Relaxed structures from a DFT study of an adlayer of Cp on Co/Si-terminated CoSi2(110)

They can include metastable forms and reference structures, such as a clean host or a free molecule. Learned potentials proposed many of the starting structures, and made any amorphous part.

A slab (C5Co40H5Si80), relaxed in rev-vdW-DF2 with the first 72 atoms held:
130
Lattice="13.1029 0 0 -4.3676 12.3535 0 0 0 25" pbc="T T F"
Co 0 0 6
Co 6.551 0 6
Si 2.184 0.772 6
Si 8.735 0.772 6
Si 0 2.316 6
Si 6.551 2.316 6
Co 2.184 3.088 6
Co 8.735 3.088 6
Si 4.368 3.861 6
Si 10.919 3.861 6
Si 2.184 5.405 6
Si 8.735 5.405 6
Co -2.184 6.177 6
Co 4.368 6.177 6
Si 0 6.949 6
Si 6.551 6.949 6
Si -2.184 8.493 6
Si 4.368 8.493 6
Co 0 9.265 6
Co 6.552 9.265 6
Si 2.184 10.037 6
Si 8.735 10.037 6
Si 0 11.581 6
Si 6.551 11.581 6
Co 3.276 0 7.891
Co 9.827 0 7.891
Si 5.46 0.772 7.891
Si 12.011 0.772 7.891
Si 3.276 2.316 7.891
Si 9.827 2.316 7.891
Co -1.092 3.088 7.891
Co 5.459 3.088 7.891
Si 1.092 3.861 7.891
Si 7.643 3.861 7.891
Si -1.092 5.405 7.891
Si 5.46 5.405 7.891
Co 1.092 6.177 7.891
Co 7.643 6.177 7.891
Si 3.276 6.949 7.891
Si 9.827 6.949 7.891
Si 1.092 8.493 7.891
Si 7.643 8.493 7.891
Co -3.276 9.265 7.891
Co 3.276 9.265 7.891
Si -1.092 10.037 7.891
Si 5.46 10.037 7.891
Si -3.276 11.581 7.891
Si 3.276 11.581 7.891
Co 0 0 9.783
Co 6.551 0 9.783
Si 2.184 0.772 9.783
Si 8.735 0.772 9.783
Si 0 2.316 9.783
Si 6.551 2.316 9.783
Co 2.184 3.088 9.783
Co 8.735 3.088 9.783
Si 4.368 3.861 9.783
Si 10.919 3.861 9.783
Si 2.184 5.405 9.783
Si 8.735 5.405 9.783
Co -2.184 6.177 9.783
Co 4.368 6.177 9.783
Si 0 6.949 9.783
Si 6.551 6.949 9.783
Si -2.184 8.493 9.783
Si 4.368 8.493 9.783
Co 0 9.265 9.783
Co 6.552 9.265 9.783
Si 2.184 10.037 9.783
Si 8.735 10.037 9.783
Si 0 11.581 9.783
Si 6.551 11.581 9.783
Co 9.832 0.011 11.622
Co 5.454 3.096 11.619
Co 12.007 3.091 11.629
Co 1.082 6.169 11.623
Co 9.818 9.268 11.619
Co -1.089 12.352 11.638
Si 5.468 0.779 11.704
Si 12.027 0.769 11.698
Si 3.266 2.327 11.694
Si 9.817 2.324 11.706
Si 1.1 3.846 11.698
Si 7.65 3.827 11.699
Si -1.103 5.412 11.706
Si 5.421 5.402 11.726
Co 7.651 6.171 11.709
Si 3.248 6.914 11.666
Si 9.861 6.953 11.699
Si 1.055 8.484 11.704
Si 7.633 8.531 11.727
Co 3.27 9.27 11.718
Si -1.095 10.027 11.704
Si 5.484 10.075 11.666
Si -3.289 11.587 11.694
Si 3.272 11.62 11.704
Si 4.453 8.433 13.363
Si 2.206 0.756 13.546
Si 8.832 5.336 13.473
Si 2.131 5.404 13.543
Si 6.615 6.904 13.523
Si 2.081 10.111 13.475
Si 6.534 11.632 13.544
Co 0.005 0.001 13.564
Co 6.552 0.039 13.584
Si 8.785 0.729 13.57
Si -0.025 2.334 13.552
Si 6.5 2.383 13.568
Co 2.184 3.083 13.565
Co 8.74 3.061 13.584
Si 4.398 3.843 13.551
Si 10.973 3.821 13.582
Co -2.158 6.181 13.584
Si 0.057 6.918 13.57
Si -2.261 8.518 13.568
Co -0.035 9.253 13.583
Si 8.763 10.014 13.552
Si -0.037 11.608 13.571
Co 4.342 6.207 13.67
Co 6.514 9.28 13.669
C 4.277 7.615 15.371
C 5.158 8.872 15.367
C 6.565 6.948 15.517
C 5.142 6.472 15.566
C 6.528 8.447 15.566
H 3.262 7.682 15.767
H 4.751 9.803 15.763
H 4.853 5.585 16.129
H 7.327 6.413 16.089
H 7.256 9.02 16.14

A slab (C5Co40H5Si80), relaxed in rev-vdW-DF2 with the first 72 atoms held:
130
Lattice="13.1029 0 0 -4.3676 12.3535 0 0 0 25" pbc="T T F"
Co 0 0 6
Co 6.551 0 6
Si 2.184 0.772 6
Si 8.735 0.772 6
Si 0 2.316 6
Si 6.551 2.316 6
Co 2.184 3.088 6
Co 8.735 3.088 6
Si 4.368 3.861 6
Si 10.919 3.861 6
Si 2.184 5.405 6
Si 8.735 5.405 6
Co -2.184 6.177 6
Co 4.368 6.177 6
Si 0 6.949 6
Si 6.551 6.949 6
Si -2.184 8.493 6
Si 4.368 8.493 6
Co 0 9.265 6
Co 6.552 9.265 6
Si 2.184 10.037 6
Si 8.735 10.037 6
Si 0 11.581 6
Si 6.551 11.581 6
Co 3.276 0 7.891
Co 9.827 0 7.891
Si 5.46 0.772 7.891
Si 12.011 0.772 7.891
Si 3.276 2.316 7.891
Si 9.827 2.316 7.891
Co -1.092 3.088 7.891
Co 5.459 3.088 7.891
Si 1.092 3.861 7.891
Si 7.643 3.861 7.891
Si -1.092 5.405 7.891
Si 5.46 5.405 7.891
Co 1.092 6.177 7.891
Co 7.643 6.177 7.891
Si 3.276 6.949 7.891
Si 9.827 6.949 7.891
Si 1.092 8.493 7.891
Si 7.643 8.493 7.891
Co -3.276 9.265 7.891
Co 3.276 9.265 7.891
Si -1.092 10.037 7.891
Si 5.46 10.037 7.891
Si -3.276 11.581 7.891
Si 3.276 11.581 7.891
Co 0 0 9.783
Co 6.551 0 9.783
Si 2.184 0.772 9.783
Si 8.735 0.772 9.783
Si 0 2.316 9.783
Si 6.551 2.316 9.783
Co 2.184 3.088 9.783
Co 8.735 3.088 9.783
Si 4.368 3.861 9.783
Si 10.919 3.861 9.783
Si 2.184 5.405 9.783
Si 8.735 5.405 9.783
Co -2.184 6.177 9.783
Co 4.368 6.177 9.783
Si 0 6.949 9.783
Si 6.551 6.949 9.783
Si -2.184 8.493 9.783
Si 4.368 8.493 9.783
Co 0 9.265 9.783
Co 6.552 9.265 9.783
Si 2.184 10.037 9.783
Si 8.735 10.037 9.783
Si 0 11.581 9.783
Si 6.551 11.581 9.783
Co 9.832 0.011 11.622
Co 5.454 3.096 11.62
Co 12.008 3.091 11.629
Co 1.083 6.169 11.622
Co 9.819 9.268 11.619
Co -1.089 12.351 11.638
Si 5.469 0.779 11.704
Si 12.027 0.768 11.698
Si 3.266 2.326 11.694
Si 9.817 2.324 11.706
Si 1.1 3.846 11.698
Si 7.65 3.827 11.699
Si -1.102 5.412 11.706
Si 5.42 5.402 11.726
Co 7.652 6.17 11.709
Si 3.248 6.914 11.666
Si 9.861 6.954 11.698
Si 1.055 8.484 11.704
Si 7.634 8.53 11.726
Co 3.27 9.27 11.719
Si -1.095 10.026 11.704
Si 5.484 10.074 11.667
Si -3.288 11.587 11.694
Si 3.273 11.619 11.704
Si 4.452 8.433 13.365
Si 2.206 0.756 13.546
Si 8.835 5.335 13.47
Si 2.128 5.403 13.545
Si 6.612 6.904 13.519
Si 2.082 10.109 13.477
Si 6.534 11.631 13.545
Co 0.005 0.001 13.565
Co 6.552 0.038 13.583
Si 8.784 0.728 13.571
Si -0.025 2.334 13.552
Si 6.502 2.381 13.567
Co 2.184 3.082 13.565
Co 8.741 3.061 13.584
Si 4.397 3.844 13.551
Si 10.975 3.822 13.582
Co -2.156 6.182 13.585
Si 0.059 6.917 13.571
Si -2.262 8.519 13.568
Co -0.035 9.252 13.583
Si 8.762 10.015 13.55
Si -0.037 11.607 13.57
Co 4.34 6.207 13.668
Co 6.516 9.277 13.67
C 4.278 7.615 15.373
C 5.172 8.864 15.375
C 6.559 6.925 15.513
C 5.133 6.464 15.566
C 6.538 8.424 15.563
H 3.264 7.689 15.768
H 4.776 9.799 15.775
H 4.837 5.581 16.134
H 7.32 6.381 16.076
H 7.283 8.988 16.123

A slab (C5Co40H5Si80), relaxed in rev-vdW-DF2 with the first 72 atoms held:
130
Lattice="13.1029 0 0 -4.3676 12.3535 0 0 0 25" pbc="T T F"
Co 0 0 6
Co 6.551 0 6
Si 2.184 0.772 6
Si 8.735 0.772 6
Si 0 2.316 6
Si 6.551 2.316 6
Co 2.184 3.088 6
Co 8.735 3.088 6
Si 4.368 3.861 6
Si 10.919 3.861 6
Si 2.184 5.405 6
Si 8.735 5.405 6
Co -2.184 6.177 6
Co 4.368 6.177 6
Si 0 6.949 6
Si 6.551 6.949 6
Si -2.184 8.493 6
Si 4.368 8.493 6
Co 0 9.265 6
Co 6.552 9.265 6
Si 2.184 10.037 6
Si 8.735 10.037 6
Si 0 11.581 6
Si 6.551 11.581 6
Co 3.276 0 7.891
Co 9.827 0 7.891
Si 5.46 0.772 7.891
Si 12.011 0.772 7.891
Si 3.276 2.316 7.891
Si 9.827 2.316 7.891
Co -1.092 3.088 7.891
Co 5.459 3.088 7.891
Si 1.092 3.861 7.891
Si 7.643 3.861 7.891
Si -1.092 5.405 7.891
Si 5.46 5.405 7.891
Co 1.092 6.177 7.891
Co 7.643 6.177 7.891
Si 3.276 6.949 7.891
Si 9.827 6.949 7.891
Si 1.092 8.493 7.891
Si 7.643 8.493 7.891
Co -3.276 9.265 7.891
Co 3.276 9.265 7.891
Si -1.092 10.037 7.891
Si 5.46 10.037 7.891
Si -3.276 11.581 7.891
Si 3.276 11.581 7.891
Co 0 0 9.783
Co 6.551 0 9.783
Si 2.184 0.772 9.783
Si 8.735 0.772 9.783
Si 0 2.316 9.783
Si 6.551 2.316 9.783
Co 2.184 3.088 9.783
Co 8.735 3.088 9.783
Si 4.368 3.861 9.783
Si 10.919 3.861 9.783
Si 2.184 5.405 9.783
Si 8.735 5.405 9.783
Co -2.184 6.177 9.783
Co 4.368 6.177 9.783
Si 0 6.949 9.783
Si 6.551 6.949 9.783
Si -2.184 8.493 9.783
Si 4.368 8.493 9.783
Co 0 9.265 9.783
Co 6.552 9.265 9.783
Si 2.184 10.037 9.783
Si 8.735 10.037 9.783
Si 0 11.581 9.783
Si 6.551 11.581 9.783
Co -1.079 3.08 11.622
Co 5.463 3.109 11.646
Co 1.082 6.224 11.636
Co 7.626 6.169 11.646
Co 3.229 9.259 11.636
Co 5.472 12.345 11.623
Co 3.287 -0.001 11.708
Si 5.502 0.814 11.652
Si 12.022 0.764 11.699
Si 3.276 2.346 11.686
Si 9.823 2.32 11.701
Si 7.662 3.85 11.705
Si 1.095 3.885 11.684
Si -1.09 5.401 11.686
Si 5.434 5.425 11.716
Si 3.287 6.941 11.707
Si 9.802 6.895 11.652
Si 7.615 8.484 11.686
Co -3.271 9.254 11.708
Si -1.103 10.045 11.666
Si 5.437 10.027 11.684
Si -3.296 11.595 11.736
Si 3.28 11.58 11.685
Si 1.027 8.539 11.77
Si -2.166 8.353 13.445
Si 0.138 11.612 13.446
Co 6.59 0.029 13.536
Si 8.809 0.755 13.544
Si 6.549 2.329 13.538
Co 2.171 3.14 13.54
Si 10.965 3.795 13.546
Si 4.372 3.859 13.546
Si 8.721 5.408 13.54
Co 10.905 6.131 13.537
Si 6.556 6.946 13.547
Co 6.499 9.262 13.542
Si 2.233 0.824 13.563
Si -0.018 2.329 13.563
Co 8.742 3.088 13.585
Si 2.142 5.47 13.558
Co 4.358 6.184 13.601
Si 0.026 6.937 13.591
Si 4.291 8.512 13.558
Si 2.203 10.018 13.59
Si 8.705 9.972 13.563
Si 6.532 11.595 13.564
Co -4.359 12.346 13.634
Co -0.148 9.369 13.695
C -1.753 9.573 15.133
C -0.875 10.82 15.134
C -3.226 10.031 15.172
C -3.241 11.553 15.156
C -1.803 12.052 15.173
H -1.509 8.863 15.933
H -0.125 10.828 15.934
H -3.901 12.018 15.911
H 2.813 0.352 16.022
H 9.345 9.575 16.02

A slab (C5Co40H5Si80), relaxed in rev-vdW-DF2 with the first 72 atoms held:
130
Lattice="13.1029 0 0 -4.3676 12.3535 0 0 0 25" pbc="T T F"
Co 0 0 6
Co 6.551 0 6
Si 2.184 0.772 6
Si 8.735 0.772 6
Si 0 2.316 6
Si 6.551 2.316 6
Co 2.184 3.088 6
Co 8.735 3.088 6
Si 4.368 3.861 6
Si 10.919 3.861 6
Si 2.184 5.405 6
Si 8.735 5.405 6
Co -2.184 6.177 6
Co 4.368 6.177 6
Si 0 6.949 6
Si 6.551 6.949 6
Si -2.184 8.493 6
Si 4.368 8.493 6
Co 0 9.265 6
Co 6.552 9.265 6
Si 2.184 10.037 6
Si 8.735 10.037 6
Si 0 11.581 6
Si 6.551 11.581 6
Co 3.276 0 7.891
Co 9.827 0 7.891
Si 5.46 0.772 7.891
Si 12.011 0.772 7.891
Si 3.276 2.316 7.891
Si 9.827 2.316 7.891
Co -1.092 3.088 7.891
Co 5.459 3.088 7.891
Si 1.092 3.861 7.891
Si 7.643 3.861 7.891
Si -1.092 5.405 7.891
Si 5.46 5.405 7.891
Co 1.092 6.177 7.891
Co 7.643 6.177 7.891
Si 3.276 6.949 7.891
Si 9.827 6.949 7.891
Si 1.092 8.493 7.891
Si 7.643 8.493 7.891
Co -3.276 9.265 7.891
Co 3.276 9.265 7.891
Si -1.092 10.037 7.891
Si 5.46 10.037 7.891
Si -3.276 11.581 7.891
Si 3.276 11.581 7.891
Co 0 0 9.783
Co 6.551 0 9.783
Si 2.184 0.772 9.783
Si 8.735 0.772 9.783
Si 0 2.316 9.783
Si 6.551 2.316 9.783
Co 2.184 3.088 9.783
Co 8.735 3.088 9.783
Si 4.368 3.861 9.783
Si 10.919 3.861 9.783
Si 2.184 5.405 9.783
Si 8.735 5.405 9.783
Co -2.184 6.177 9.783
Co 4.368 6.177 9.783
Si 0 6.949 9.783
Si 6.551 6.949 9.783
Si -2.184 8.493 9.783
Si 4.368 8.493 9.783
Co 0 9.265 9.783
Co 6.552 9.265 9.783
Si 2.184 10.037 9.783
Si 8.735 10.037 9.783
Si 0 11.581 9.783
Si 6.551 11.581 9.783
Si 3.19 7.022 11.46
Co 9.825 0.014 11.648
Si 5.424 0.735 11.646
Co -3.263 9.28 11.626
Co 3.284 9.263 11.645
Co -1.109 12.347 11.617
Si 12.021 0.756 11.704
Si 3.258 2.311 11.71
Si 9.775 2.329 11.737
Co 5.444 3.105 11.731
Co 11.972 3.086 11.69
Si 1.094 3.846 11.704
Si 7.643 3.874 11.704
Si -1.07 5.405 11.654
Si 5.392 5.452 11.718
Co 1.113 6.175 11.671
Si 9.837 6.971 11.67
Si 1.067 8.524 11.711
Si 7.648 8.514 11.713
Si -1.072 10.031 11.712
Si 5.471 10.041 11.691
Si -3.296 11.593 11.715
Si 3.273 11.573 11.681
Co 7.612 6.189 11.752
Co 3.979 6.435 13.344
Si 6.577 2.154 13.395
Si 0.014 2.288 13.517
Si 10.828 3.884 13.546
Si 8.857 5.48 13.542
Co -2.083 6.193 13.487
Si -2.172 8.501 13.526
Si -0.058 11.619 13.545
Si 6.552 11.614 13.534
Co 2.146 12.276 13.523
Si 2.222 0.739 13.567
Si 8.723 0.715 13.561
Co 2.177 3.05 13.575
Si 4.406 4.095 13.606
Si 6.282 6.945 13.564
Si 0.059 6.987 13.567
Co 0.026 9.3 13.603
Co 6.569 9.321 13.555
Si 2.24 9.965 13.573
Si 8.772 10.006 13.553
Co -4.365 12.347 13.6
Co 8.612 3.07 13.686
Si 2.062 5.295 13.693
Si 4.398 8.656 13.689
C 6.904 3.313 15.144
C 5.768 4.364 15.059
C 6.5 5.772 15.112
C 8.003 5.471 15.279
C 8.171 3.987 15.441
H 6.705 2.451 15.8
H 5.178 4.252 15.986
H 8.517 6.096 16.02
H 6.118 6.335 15.981
H 8.858 3.582 16.19

A slab (C10Co40H10Si80), relaxed in rev-vdW-DF2 with the first 72 atoms held:
140
Lattice="13.1029 0 0 -4.3676 12.3535 0 0 0 25" pbc="T T F"
Co 0 0 6
Co 6.551 0 6
Si 2.184 0.772 6
Si 8.735 0.772 6
Si 0 2.316 6
Si 6.551 2.316 6
Co 2.184 3.088 6
Co 8.735 3.088 6
Si 4.368 3.861 6
Si 10.919 3.861 6
Si 2.184 5.405 6
Si 8.735 5.405 6
Co -2.184 6.177 6
Co 4.368 6.177 6
Si 0 6.949 6
Si 6.551 6.949 6
Si -2.184 8.493 6
Si 4.368 8.493 6
Co 0 9.265 6
Co 6.552 9.265 6
Si 2.184 10.037 6
Si 8.735 10.037 6
Si 0 11.581 6
Si 6.551 11.581 6
Co 3.276 0 7.891
Co 9.827 0 7.891
Si 5.46 0.772 7.891
Si 12.011 0.772 7.891
Si 3.276 2.316 7.891
Si 9.827 2.316 7.891
Co -1.092 3.088 7.891
Co 5.459 3.088 7.891
Si 1.092 3.861 7.891
Si 7.643 3.861 7.891
Si -1.092 5.405 7.891
Si 5.46 5.405 7.891
Co 1.092 6.177 7.891
Co 7.643 6.177 7.891
Si 3.276 6.949 7.891
Si 9.827 6.949 7.891
Si 1.092 8.493 7.891
Si 7.643 8.493 7.891
Co -3.276 9.265 7.891
Co 3.276 9.265 7.891
Si -1.092 10.037 7.891
Si 5.46 10.037 7.891
Si -3.276 11.581 7.891
Si 3.276 11.581 7.891
Co 0 0 9.783
Co 6.551 0 9.783
Si 2.184 0.772 9.783
Si 8.735 0.772 9.783
Si 0 2.316 9.783
Si 6.551 2.316 9.783
Co 2.184 3.088 9.783
Co 8.735 3.088 9.783
Si 4.368 3.861 9.783
Si 10.919 3.861 9.783
Si 2.184 5.405 9.783
Si 8.735 5.405 9.783
Co -2.184 6.177 9.783
Co 4.368 6.177 9.783
Si 0 6.949 9.783
Si 6.551 6.949 9.783
Si -2.184 8.493 9.783
Si 4.368 8.493 9.783
Co 0 9.265 9.783
Co 6.552 9.265 9.783
Si 2.184 10.037 9.783
Si 8.735 10.037 9.783
Si 0 11.581 9.783
Si 6.551 11.581 9.783
Co 9.818 0.006 11.608
Co 5.446 3.098 11.609
Co 1.083 6.183 11.609
Co 9.814 9.274 11.609
Si 11.986 0.738 11.662
Si 5.486 0.79 11.698
Si 9.795 2.31 11.705
Si 3.266 2.357 11.719
Co 12.009 3.09 11.704
Si 7.635 3.829 11.699
Si 1.116 3.896 11.662
Si -1.097 5.437 11.705
Si 5.418 5.401 11.719
Co 7.648 6.173 11.704
Si 3.251 6.914 11.662
Si 9.854 6.967 11.698
Si 1.06 8.488 11.705
Si 7.633 8.534 11.719
Co 3.273 9.267 11.702
Si -1.1 10.006 11.698
Si 5.484 10.072 11.662
Si -3.317 11.577 11.718
Si 3.271 11.613 11.705
Co -1.087 12.35 11.704
Si 0.078 2.261 13.36
Si 4.444 8.439 13.363
Si 2.246 0.728 13.515
Si 10.865 3.899 13.508
Si 2.133 5.441 13.539
Si 8.802 5.357 13.494
Si 6.614 6.905 13.516
Si 2.131 10.074 13.509
Si 0.068 11.533 13.494
Si 6.499 11.618 13.54
Co 6.571 0.032 13.586
Si 8.811 0.719 13.586
Si 6.454 2.385 13.586
Co 8.711 3.059 13.586
Si 4.4 3.838 13.553
Co -2.165 6.209 13.585
Si 0.074 6.896 13.585
Si -2.281 8.562 13.586
Co -0.024 9.236 13.586
Si 8.767 10.014 13.553
Co 13.079 0.032 13.663
Co 2.146 3.1 13.663
Co 4.344 6.209 13.662
Co 6.514 9.277 13.662
C -0.086 1.435 15.364
C 0.802 2.691 15.364
C 4.282 7.612 15.364
C 5.169 8.867 15.364
C 2.2 0.761 15.509
C 6.568 6.937 15.51
C 0.777 0.289 15.557
C 2.171 2.259 15.557
C 5.145 6.465 15.557
C 6.539 8.436 15.556
H 12.003 1.506 15.761
H 0.397 3.622 15.762
H 3.268 7.683 15.762
H 4.764 9.799 15.763
H 2.962 0.222 16.076
H 2.905 2.824 16.131
H 4.857 5.583 16.13
H 7.33 6.398 16.077
H 7.274 9.001 16.13
H -3.878 11.761 16.132

A slab (C10Co40H10Si80), relaxed in rev-vdW-DF2 with the first 72 atoms held:
140
Lattice="13.1029 0 0 -4.3676 12.3535 0 0 0 25" pbc="T T F"
Co 0 0 6
Co 6.551 0 6
Si 2.184 0.772 6
Si 8.735 0.772 6
Si 0 2.316 6
Si 6.551 2.316 6
Co 2.184 3.088 6
Co 8.735 3.088 6
Si 4.368 3.861 6
Si 10.919 3.861 6
Si 2.184 5.405 6
Si 8.735 5.405 6
Co -2.184 6.177 6
Co 4.368 6.177 6
Si 0 6.949 6
Si 6.551 6.949 6
Si -2.184 8.493 6
Si 4.368 8.493 6
Co 0 9.265 6
Co 6.552 9.265 6
Si 2.184 10.037 6
Si 8.735 10.037 6
Si 0 11.581 6
Si 6.551 11.581 6
Co 3.276 0 7.891
Co 9.827 0 7.891
Si 5.46 0.772 7.891
Si 12.011 0.772 7.891
Si 3.276 2.316 7.891
Si 9.827 2.316 7.891
Co -1.092 3.088 7.891
Co 5.459 3.088 7.891
Si 1.092 3.861 7.891
Si 7.643 3.861 7.891
Si -1.092 5.405 7.891
Si 5.46 5.405 7.891
Co 1.092 6.177 7.891
Co 7.643 6.177 7.891
Si 3.276 6.949 7.891
Si 9.827 6.949 7.891
Si 1.092 8.493 7.891
Si 7.643 8.493 7.891
Co -3.276 9.265 7.891
Co 3.276 9.265 7.891
Si -1.092 10.037 7.891
Si 5.46 10.037 7.891
Si -3.276 11.581 7.891
Si 3.276 11.581 7.891
Co 0 0 9.783
Co 6.551 0 9.783
Si 2.184 0.772 9.783
Si 8.735 0.772 9.783
Si 0 2.316 9.783
Si 6.551 2.316 9.783
Co 2.184 3.088 9.783
Co 8.735 3.088 9.783
Si 4.368 3.861 9.783
Si 10.919 3.861 9.783
Si 2.184 5.405 9.783
Si 8.735 5.405 9.783
Co -2.184 6.177 9.783
Co 4.368 6.177 9.783
Si 0 6.949 9.783
Si 6.551 6.949 9.783
Si -2.184 8.493 9.783
Si 4.368 8.493 9.783
Co 0 9.265 9.783
Co 6.552 9.265 9.783
Si 2.184 10.037 9.783
Si 8.735 10.037 9.783
Si 0 11.581 9.783
Si 6.551 11.581 9.783
Si 3.371 2.257 11.407
Si 3.178 7 11.431
Co 9.788 0.02 11.616
Si 9.788 6.996 11.614
Co -3.223 9.277 11.61
Co 3.229 0.047 11.664
Si 5.436 0.697 11.651
Si 11.983 0.739 11.735
Si 9.787 2.317 11.724
Si 1.171 3.783 11.729
Si 7.607 3.878 11.667
Si -1.037 5.377 11.656
Si 5.389 5.468 11.719
Co 7.583 6.193 11.737
Si 1.104 8.532 11.697
Si 7.681 8.531 11.729
Co 3.328 9.225 11.656
Si -1.055 10.083 11.691
Si 5.5 10.066 11.703
Si 3.265 11.54 11.681
Si -3.309 11.569 11.706
Co -1.061 3.065 11.769
Co 5.412 3.099 11.823
Co 1.139 6.151 11.871
Co 2.68 2.733 13.343
Co 3.959 6.506 13.344
Co -2.059 6.243 13.424
Si 6.517 2.057 13.469
Si 10.77 3.851 13.527
Si 8.899 5.47 13.466
Si -2.016 8.558 13.533
Co 2.049 12.152 13.548
Si 8.641 0.693 13.561
Si 0.282 2.302 13.586
Co 8.521 3.067 13.628
Si 6.309 7.004 13.558
Co 0.169 9.499 13.567
Co 6.715 9.486 13.582
Si 6.343 11.753 13.643
Co 8.606 12.135 13.593
Si 2.025 0.54 13.717
Si 4.519 4.226 13.683
Si 2.173 5 13.667
Si 0.106 7.162 13.694
Si 4.546 8.726 13.706
Si 2.411 9.88 13.655
Si 8.996 9.856 13.666
Si -0.199 11.755 13.655
C 0.061 3.491 15.143
C 5.854 4.475 15.104
C 6.612 5.867 15.123
C 6.952 3.392 15.171
C -1.386 4.004 15.21
C 0.992 4.777 15.183
C -1.35 5.525 15.202
C 8.109 5.529 15.226
C 0.077 6.013 15.309
C 8.244 4.035 15.387
H 6.753 2.549 15.851
H -2.075 6.022 15.865
H 8.667 6.14 15.947
H 0.285 2.866 16.022
H 5.274 4.389 16.041
H 6.279 6.444 16.002
H 8.966 3.615 16.096
H 11.155 3.572 16.053
H 1.648 4.707 16.067
H 0.274 6.608 16.215

A slab (C10Co40H10Si80), relaxed in rev-vdW-DF2 with the first 72 atoms held:
140
Lattice="13.1029 0 0 -4.3676 12.3535 0 0 0 25" pbc="T T F"
Co 0 0 6
Co 6.551 0 6
Si 2.184 0.772 6
Si 8.735 0.772 6
Si 0 2.316 6
Si 6.551 2.316 6
Co 2.184 3.088 6
Co 8.735 3.088 6
Si 4.368 3.861 6
Si 10.919 3.861 6
Si 2.184 5.405 6
Si 8.735 5.405 6
Co -2.184 6.177 6
Co 4.368 6.177 6
Si 0 6.949 6
Si 6.551 6.949 6
Si -2.184 8.493 6
Si 4.368 8.493 6
Co 0 9.265 6
Co 6.552 9.265 6
Si 2.184 10.037 6
Si 8.735 10.037 6
Si 0 11.581 6
Si 6.551 11.581 6
Co 3.276 0 7.891
Co 9.827 0 7.891
Si 5.46 0.772 7.891
Si 12.011 0.772 7.891
Si 3.276 2.316 7.891
Si 9.827 2.316 7.891
Co -1.092 3.088 7.891
Co 5.459 3.088 7.891
Si 1.092 3.861 7.891
Si 7.643 3.861 7.891
Si -1.092 5.405 7.891
Si 5.46 5.405 7.891
Co 1.092 6.177 7.891
Co 7.643 6.177 7.891
Si 3.276 6.949 7.891
Si 9.827 6.949 7.891
Si 1.092 8.493 7.891
Si 7.643 8.493 7.891
Co -3.276 9.265 7.891
Co 3.276 9.265 7.891
Si -1.092 10.037 7.891
Si 5.46 10.037 7.891
Si -3.276 11.581 7.891
Si 3.276 11.581 7.891
Co 0 0 9.783
Co 6.551 0 9.783
Si 2.184 0.772 9.783
Si 8.735 0.772 9.783
Si 0 2.316 9.783
Si 6.551 2.316 9.783
Co 2.184 3.088 9.783
Co 8.735 3.088 9.783
Si 4.368 3.861 9.783
Si 10.919 3.861 9.783
Si 2.184 5.405 9.783
Si 8.735 5.405 9.783
Co -2.184 6.177 9.783
Co 4.368 6.177 9.783
Si 0 6.949 9.783
Si 6.551 6.949 9.783
Si -2.184 8.493 9.783
Si 4.368 8.493 9.783
Co 0 9.265 9.783
Co 6.552 9.265 9.783
Si 2.184 10.037 9.783
Si 8.735 10.037 9.783
Si 0 11.581 9.783
Si 6.551 11.581 9.783
Co 9.841 0.009 11.611
Co 5.466 3.102 11.608
Co 1.085 6.162 11.608
Co 9.814 9.256 11.611
Si 12.025 0.736 11.721
Si 5.491 0.792 11.706
Si 9.798 2.311 11.699
Si 3.304 2.353 11.658
Co 12.006 3.092 11.7
Si 7.649 3.832 11.699
Si 1.129 3.86 11.717
Si -1.098 5.433 11.699
Si 5.422 5.405 11.717
Co 7.648 6.173 11.7
Si 3.247 6.912 11.657
Si 9.856 6.954 11.699
Si 1.061 8.473 11.706
Si 7.629 8.529 11.721
Co 3.271 9.268 11.707
Si -1.101 10.001 11.706
Si 5.485 10.074 11.66
Si -3.301 11.544 11.66
Si 3.285 11.617 11.706
Co -1.087 12.35 11.707
Si 2.114 0.825 13.363
Si 4.437 8.439 13.363
Si -0.055 2.359 13.511
Si 4.429 3.861 13.547
Si 10.86 3.902 13.496
Si 2.122 5.403 13.547
Si 8.794 5.363 13.496
Si 6.606 6.905 13.512
Si 2.122 10.082 13.503
Si 0.063 11.537 13.503
Co 6.58 0.04 13.588
Si 8.833 0.72 13.587
Si 6.47 2.391 13.586
Co 8.718 3.063 13.586
Co -2.167 6.201 13.586
Si 0.081 6.875 13.586
Si -2.281 8.545 13.587
Co -0.027 9.226 13.588
Si 8.75 9.982 13.552
Si 6.537 11.636 13.552
Co 2.211 3.057 13.655
Co 4.34 6.208 13.655
Co 6.508 9.273 13.662
Co -4.324 12.344 13.662
C 4.263 7.604 15.35
C 1.398 0.401 15.355
C 2.287 1.66 15.351
C 5.152 8.863 15.354
C -0.001 2.332 15.506
C 6.55 6.931 15.507
C 0.029 0.832 15.557
C 1.422 2.805 15.553
C 5.127 6.458 15.553
C 6.521 8.431 15.557
H 3.25 7.675 15.75
H 3.3 1.59 15.752
H 4.745 9.791 15.758
H -2.561 11.826 15.759
H 12.404 0.269 16.141
H -0.764 2.871 16.073
H 1.711 3.684 16.13
H 4.838 5.58 16.131
H 7.312 6.391 16.074
H 7.25 8.993 16.142
